Relaxed surfaces of HgAu7 (I4/mmm)

Miller indices refer to the conventional cell with roughly a = 4.2 Å, c = 16.5 Å. A slab's termination, or an adsorbate's site, needn't be the most stable one. Unless it was free, the lattice is the bulk crystal's, which may come from another functional.

A (114) slab (28 Au and 4 Hg atoms), relaxed in r2SCAN:
32
Lattice="5.8592 0 0 2.9296 10.2199 0 0 0 21.463" pbc="T T F"
Hg 5.859 5.184 6.753
Au 2.93 0.07 7.138
Au 1.47 2.609 7.122
Au 4.389 2.609 7.122
Au 2.93 5.242 7.137
Au 5.859 0.084 7.168
Au 4.392 7.771 7.165
Au 7.326 7.771 7.165
Au 1.455 0.932 9.539
Au 4.405 0.932 9.539
Hg 2.93 3.527 9.509
Au 2.93 8.578 9.545
Au 5.859 8.621 9.549
Au 5.859 3.543 9.552
Au 4.417 6.076 9.56
Au 7.301 6.076 9.56
Au 2.93 1.781 11.911
Au 1.475 4.392 11.924
Au 4.384 4.392 11.924
Au 5.859 6.922 11.914
Au 2.93 6.966 11.918
Au 4.417 9.468 11.903
Au 7.301 9.468 11.903
Hg 5.859 1.797 11.954
Au 5.859 0.082 14.326
Au 1.46 2.715 14.341
Au 4.399 2.715 14.341
Au 2.93 5.24 14.295
Au 5.859 5.254 14.325
Au 4.392 7.773 14.298
Au 7.326 7.773 14.298
Hg 2.93 0.14 14.71

A (114) slab with H added as an adsorbate (56 Au, 1 H and 8 Hg atoms), relaxed in r2SCAN with the first 32 atoms held:
65
Lattice="2.9296 10.2199 0 -11.7183 0 0 0 0 21.463" pbc="T T F"
Hg -5.859 5.184 5.503
Hg 0 5.184 5.503
Au -8.789 0.07 5.888
Au -5.859 0.084 5.918
Au -2.93 0.07 5.888
Au 0 0.084 5.918
Au -10.249 2.609 5.872
Au -7.329 2.609 5.872
Au -4.389 2.609 5.872
Au -1.47 2.609 5.872
Au -8.789 5.242 5.887
Au -2.93 5.242 5.887
Au -7.326 7.771 5.915
Au -4.392 7.771 5.915
Au -1.467 7.771 5.915
Au 1.467 7.771 5.915
Au -10.264 0.932 8.289
Au -7.314 0.932 8.289
Au -4.405 0.932 8.289
Au -1.455 0.932 8.289
Hg -8.789 3.527 8.259
Au -5.859 3.543 8.302
Hg -2.93 3.527 8.259
Au 0 3.543 8.302
Au -7.301 6.076 8.31
Au -4.417 6.076 8.31
Au -1.442 6.076 8.31
Au 1.442 6.076 8.31
Au -8.789 8.578 8.295
Au -5.859 8.621 8.299
Au -2.93 8.578 8.295
Au 0 8.621 8.299
Au -4.419 9.498 10.649
Au -1.436 9.495 10.646
Au -8.806 1.799 10.673
Hg -5.854 1.812 10.702
Au -2.903 1.797 10.679
Hg 0.004 1.806 10.726
Au -10.246 4.381 10.693
Au -7.327 4.409 10.668
Au -4.377 4.406 10.666
Au -1.462 4.387 10.689
Au 0.009 6.95 10.65
Au -8.788 6.985 10.662
Au -5.853 6.954 10.658
Au -2.923 6.988 10.662
Au -7.308 9.503 10.668
Au 1.461 9.509 10.666
Au -8.777 5.27 13.03
Au -2.931 5.274 13.03
Au -7.322 7.8 13.044
Au -4.381 7.8 13.043
Au -1.473 7.816 13.042
Au 1.472 7.818 13.045
Au -5.857 0.121 13.092
Au -7.298 2.747 13.093
Au -4.403 2.751 13.091
Au -5.856 5.296 13.055
Au 0.009 5.336 13.057
Au 0.012 0.046 13.205
Au -10.179 2.77 13.183
Au -1.515 2.791 13.185
Hg -8.744 0.148 13.48
Hg -2.965 0.161 13.478
H 0.006 1.852 13.809

A (114) slab with H added as an adsorbate (56 Au, 1 H and 8 Hg atoms), relaxed in r2SCAN with the first 32 atoms held:
65
Lattice="2.9296 10.2199 0 -11.7183 0 0 0 0 21.463" pbc="T T F"
Hg -5.859 5.184 5.503
Hg 0 5.184 5.503
Au -8.789 0.07 5.888
Au -5.859 0.084 5.918
Au -2.93 0.07 5.888
Au 0 0.084 5.918
Au -10.249 2.609 5.872
Au -7.329 2.609 5.872
Au -4.389 2.609 5.872
Au -1.47 2.609 5.872
Au -8.789 5.242 5.887
Au -2.93 5.242 5.887
Au -7.326 7.771 5.915
Au -4.392 7.771 5.915
Au -1.467 7.771 5.915
Au 1.467 7.771 5.915
Au -10.264 0.932 8.289
Au -7.314 0.932 8.289
Au -4.405 0.932 8.289
Au -1.455 0.932 8.289
Hg -8.789 3.527 8.259
Au -5.859 3.543 8.302
Hg -2.93 3.527 8.259
Au 0 3.543 8.302
Au -7.301 6.076 8.31
Au -4.417 6.076 8.31
Au -1.442 6.076 8.31
Au 1.442 6.076 8.31
Au -8.789 8.578 8.295
Au -5.859 8.621 8.299
Au -2.93 8.578 8.295
Au 0 8.621 8.299
Au 0.002 6.95 10.645
Au -7.283 9.483 10.645
Au -1.442 9.505 10.646
Au 1.441 9.496 10.647
Au -8.814 1.807 10.687
Hg -5.853 1.808 10.702
Au -2.893 1.809 10.693
Au -10.251 4.381 10.692
Au -7.326 4.405 10.668
Au -4.378 4.4 10.668
Au -1.468 4.391 10.685
Au -5.844 6.939 10.661
Au -8.786 6.983 10.666
Au -2.924 6.996 10.667
Au -4.41 9.503 10.651
Hg 0.002 1.811 10.756
Au -8.782 5.253 13.019
Au -2.944 5.297 13.022
Au -0.027 5.362 13.039
Au -8.761 10.164 13.036
Au -5.853 0.129 13.112
Au -7.302 2.729 13.088
Au -4.395 2.736 13.094
Au -5.844 5.261 13.07
Au -7.287 7.733 13.061
Au -4.386 7.817 13.057
Au 1.457 7.77 13.056
Au -1.48 7.851 13.055
Au -10.171 2.7 13.194
Au -1.531 2.76 13.211
Hg -8.766 0.131 13.499
Hg -2.919 0.162 13.489
H 0.013 2.676 14.08

A (114) slab with H added as an adsorbate (56 Au, 1 H and 8 Hg atoms), relaxed in r2SCAN with the first 32 atoms held:
65
Lattice="2.9296 10.2199 0 -11.7183 0 0 0 0 21.463" pbc="T T F"
Hg -5.859 5.184 5.503
Hg 0 5.184 5.503
Au -8.789 0.07 5.888
Au -5.859 0.084 5.918
Au -2.93 0.07 5.888
Au 0 0.084 5.918
Au -10.249 2.609 5.872
Au -7.329 2.609 5.872
Au -4.389 2.609 5.872
Au -1.47 2.609 5.872
Au -8.789 5.242 5.887
Au -2.93 5.242 5.887
Au -7.326 7.771 5.915
Au -4.392 7.771 5.915
Au -1.467 7.771 5.915
Au 1.467 7.771 5.915
Au -10.264 0.932 8.289
Au -7.314 0.932 8.289
Au -4.405 0.932 8.289
Au -1.455 0.932 8.289
Hg -8.789 3.527 8.259
Au -5.859 3.543 8.302
Hg -2.93 3.527 8.259
Au 0 3.543 8.302
Au -7.301 6.076 8.31
Au -4.417 6.076 8.31
Au -1.442 6.076 8.31
Au 1.442 6.076 8.31
Au -8.789 8.578 8.295
Au -5.859 8.621 8.299
Au -2.93 8.578 8.295
Au 0 8.621 8.299
Au -7.287 9.494 10.649
Au -4.409 9.513 10.649
Au 1.443 9.492 10.642
Au -8.808 1.82 10.723
Hg -5.846 1.809 10.705
Au -2.917 1.793 10.654
Au -10.226 4.369 10.703
Au -7.317 4.406 10.675
Au -4.365 4.399 10.67
Au -1.454 4.414 10.672
Au -5.839 6.945 10.658
Au 0.024 6.941 10.655
Au -8.78 6.99 10.664
Au -2.918 6.996 10.667
Au -1.442 9.491 10.655
Hg 0.001 1.809 10.758
Au -8.723 5.304 13.023
Au -2.921 5.299 13.041
Au -5.829 0.126 13.12
Au -7.218 2.75 13.1
Au -10.199 2.774 13.146
Au -4.37 2.751 13.124
Au -1.509 2.782 13.088
Au -5.813 5.297 13.074
Au -0.022 5.326 13.058
Au -7.277 7.793 13.053
Au -4.353 7.814 13.052
Au -1.449 7.846 13.058
Au 1.463 7.772 13.062
Au 2.923 10.216 13.06
Hg -8.751 0.139 13.45
Hg -2.901 0.192 13.502
H -10.452 2.775 14.712

A (114) slab with O added as an adsorbate (56 Au, 8 Hg and 1 O atoms), relaxed in r2SCAN with the first 32 atoms held:
65
Lattice="2.9296 10.2199 0 -11.7183 0 0 0 0 21.463" pbc="T T F"
Hg -5.859 5.184 5.503
Hg 0 5.184 5.503
Au -8.789 0.07 5.888
Au -5.859 0.084 5.918
Au -2.93 0.07 5.888
Au 0 0.084 5.918
Au -10.249 2.609 5.872
Au -7.329 2.609 5.872
Au -4.389 2.609 5.872
Au -1.47 2.609 5.872
Au -8.789 5.242 5.887
Au -2.93 5.242 5.887
Au -7.326 7.771 5.915
Au -4.392 7.771 5.915
Au -1.467 7.771 5.915
Au 1.467 7.771 5.915
Au -10.264 0.932 8.289
Au -7.314 0.932 8.289
Au -4.405 0.932 8.289
Au -1.455 0.932 8.289
Hg -8.789 3.527 8.259
Au -5.859 3.543 8.302
Hg -2.93 3.527 8.259
Au 0 3.543 8.302
Au -7.301 6.076 8.31
Au -4.417 6.076 8.31
Au -1.442 6.076 8.31
Au 1.442 6.076 8.31
Au -8.789 8.578 8.295
Au -5.859 8.621 8.299
Au -2.93 8.578 8.295
Au 0 8.621 8.299
Au -2.943 1.784 10.637
Au 0.024 6.933 10.638
Au -5.871 6.973 10.641
Au -8.775 1.777 10.732
Hg -0.008 1.785 10.696
Au -10.221 4.4 10.651
Au -7.327 4.386 10.684
Au -4.389 4.429 10.651
Au -1.463 4.403 10.662
Au -8.776 7.016 10.657
Au -2.921 6.988 10.65
Au -7.281 9.511 10.665
Au -4.417 9.506 10.696
Au -1.463 9.486 10.677
Au 1.441 9.48 10.65
Hg -5.88 1.777 10.8
Au -10.298 2.778 13.036
Au -4.283 2.833 13.007
Au -8.81 5.342 13.02
Au -5.844 5.345 13.046
Au -2.872 5.289 13.033
Au -4.4 7.736 13.009
Au -1.388 7.728 13.03
Au -0.069 0.113 13.137
Au -1.431 2.744 13.099
Au -7.314 2.977 13.141
Au 0.022 5.278 13.072
Au -7.352 7.816 13.075
Au 1.471 7.801 13.057
Au -2.766 10.085 13.18
Hg -2.893 0.194 13.456
Hg -9.082 0.038 13.707
O -7.214 1.067 14.062

A (114) slab with O added as an adsorbate (56 Au, 8 Hg and 1 O atoms), relaxed in r2SCAN with the first 32 atoms held:
65
Lattice="2.9296 10.2199 0 -11.7183 0 0 0 0 21.463" pbc="T T F"
Hg -5.859 5.184 5.503
Hg 0 5.184 5.503
Au -8.789 0.07 5.888
Au -5.859 0.084 5.918
Au -2.93 0.07 5.888
Au 0 0.084 5.918
Au -10.249 2.609 5.872
Au -7.329 2.609 5.872
Au -4.389 2.609 5.872
Au -1.47 2.609 5.872
Au -8.789 5.242 5.887
Au -2.93 5.242 5.887
Au -7.326 7.771 5.915
Au -4.392 7.771 5.915
Au -1.467 7.771 5.915
Au 1.467 7.771 5.915
Au -10.264 0.932 8.289
Au -7.314 0.932 8.289
Au -4.405 0.932 8.289
Au -1.455 0.932 8.289
Hg -8.789 3.527 8.259
Au -5.859 3.543 8.302
Hg -2.93 3.527 8.259
Au 0 3.543 8.302
Au -7.301 6.076 8.31
Au -4.417 6.076 8.31
Au -1.442 6.076 8.31
Au 1.442 6.076 8.31
Au -8.789 8.578 8.295
Au -5.859 8.621 8.299
Au -2.93 8.578 8.295
Au 0 8.621 8.299
Au -1.466 4.385 10.649
Au -7.303 9.485 10.634
Au -4.419 9.51 10.623
Au -1.434 9.482 10.629
Au 1.44 9.475 10.649
Au -8.787 1.797 10.694
Au -2.954 1.793 10.687
Hg -0.011 1.768 10.677
Au -10.24 4.386 10.656
Au -7.32 4.398 10.712
Au -4.4 4.386 10.71
Au -5.859 6.92 10.682
Au 0.009 6.929 10.658
Au -8.775 6.992 10.661
Au -2.939 6.984 10.658
Hg -5.869 1.854 10.786
Au -8.844 5.323 12.98
Au -2.873 5.276 12.965
Au -4.384 7.834 13.037
Au -2.899 10.206 13.002
Au -0.005 0.094 13.129
Au -10.364 2.699 13.09
Au -7.617 2.67 13.147
Au -1.402 2.691 13.081
Au 0.006 5.266 13.068
Au -5.856 5.481 13.147
Au -1.431 7.758 13.054
Au 1.463 7.806 13.076
Au -7.349 7.865 13.062
Au -4.156 2.608 13.16
Hg -8.812 0.11 13.509
Hg -2.894 0.075 13.493
O -5.875 3.531 14.004

A (114) slab (56 Au and 8 Hg atoms), relaxed in r2SCAN with the first 32 atoms held:
64
Lattice="2.9296 10.2199 0 -11.7183 0 0 0 0 21.463" pbc="T T F"
Hg -5.859 5.184 5.503
Hg 0 5.184 5.503
Au -8.789 0.07 5.888
Au -5.859 0.084 5.918
Au -2.93 0.07 5.888
Au 0 0.084 5.918
Au -10.249 2.609 5.872
Au -7.329 2.609 5.872
Au -4.389 2.609 5.872
Au -1.47 2.609 5.872
Au -8.789 5.242 5.887
Au -2.93 5.242 5.887
Au -7.326 7.771 5.915
Au -4.392 7.771 5.915
Au -1.467 7.771 5.915
Au 1.467 7.771 5.915
Au -10.264 0.932 8.289
Au -7.314 0.932 8.289
Au -4.405 0.932 8.289
Au -1.455 0.932 8.289
Hg -8.789 3.527 8.259
Au -5.859 3.543 8.302
Hg -2.93 3.527 8.259
Au 0 3.543 8.302
Au -7.301 6.076 8.31
Au -4.417 6.076 8.31
Au -1.442 6.076 8.31
Au 1.442 6.076 8.31
Au -8.789 8.578 8.295
Au -5.859 8.621 8.299
Au -2.93 8.578 8.295
Au 0 8.621 8.299
Au -8.785 1.8 10.661
Hg -5.856 1.812 10.71
Au -2.927 1.801 10.662
Hg 0.003 1.812 10.71
Au -10.239 4.407 10.673
Au -7.329 4.411 10.674
Au -4.38 4.407 10.672
Au -1.471 4.413 10.673
Au -8.788 6.994 10.668
Au -5.855 6.953 10.661
Au -2.93 6.995 10.669
Au 0.003 6.953 10.661
Au -7.303 9.495 10.655
Au -4.415 9.5 10.656
Au -1.443 9.495 10.654
Au 1.444 9.499 10.654
Au -8.789 5.273 13.03
Au -2.931 5.273 13.03
Au -7.33 7.817 13.048
Au -4.397 7.817 13.049
Au -1.473 7.817 13.048
Au 1.463 7.814 13.048
Au -5.867 0.123 13.112
Au -0.012 0.121 13.108
Au -10.263 2.749 13.1
Au -7.32 2.746 13.098
Au -1.458 2.748 13.094
Au -4.41 2.75 13.1
Au -5.86 5.294 13.061
Au -0.002 5.294 13.061
Hg -8.798 0.181 13.478
Hg -2.94 0.18 13.481
